Crystal record: PtNO2F6 (Cmmm)

The starting structure is a guess, made by putting other elements into another crystal's structure, and relaxing or resizing it with learned potentials.

How was it computed?
We optimised the atoms and lattice with plane-wave r2SCAN+D3(BJ) in VASP, keeping the symmetry. For comparison we relaxed it with rev-vdW-DF2 (VASP).

Computing times, on virtual CPUs of a shared Intel Xeon server
Method | k-points | One run
r2SCAN+D3(BJ) (VASP) | 7×7×6 | not given
r2SCAN+D3(BJ) (GPAW) | 7×7×6 | 5.9 min on 8 CPUs
rev-vdW-DF2 (VASP) | 7×7×6 | not given
MN15-L (VASP) | 7×7×6 | not given
SCAN (VASP) | 7×7×6 | not given
HSE06+D3(BJ) (VASP) | 4×4×4 | not given
One run is the wall time to compute the 10-atom cell from scratch, at fixed geometry with those k-points, plus any analysis of its bands, orbitals and charges, which differs between methods.

r2SCAN+D3(BJ) often misses the gap of magnetic compounds like this one. The density of states is a broadened average over interpolated bands, and can be 20% or more from the value at the Fermi level itself. The spins were started parallel, and another order may lie lower.

Where are the atoms?
The crystal is orthorhombic (Cmmm). Its primitive cell in POSCAR format:
PtNO2F6
1.0
3.2691 -3.438 0.0124
3.2691 3.438 0.0124
-0.021 0 5.5384
N O F Pt
1 2 6 1
Direct
0.5 0.5 0.5
0.3271 0.3271 0.5
0.6729 0.6729 0.5
0.2898 0.2898 0
0.7102 0.7102 0
0.8067 0.1933 0.248
0.1933 0.8067 0.752
0.8067 0.1933 0.752
0.1933 0.8067 0.248
0 0 0

What does the calculation predict?
Property | r2SCAN+D3(BJ) | rev-vdW-DF2
Formation energy (eV/atom) | −1.037 | −1.020
Spin moment per atom (μB) | 0.10 | 0.10
Volume per atom (Å³) | 12.45 | 12.91
Density of states at E_F (states/eV per atom) | 0.55 | 0.71

It has no band gap in r2SCAN+D3(BJ), and the states at the Fermi level are mainly Pt d and F p.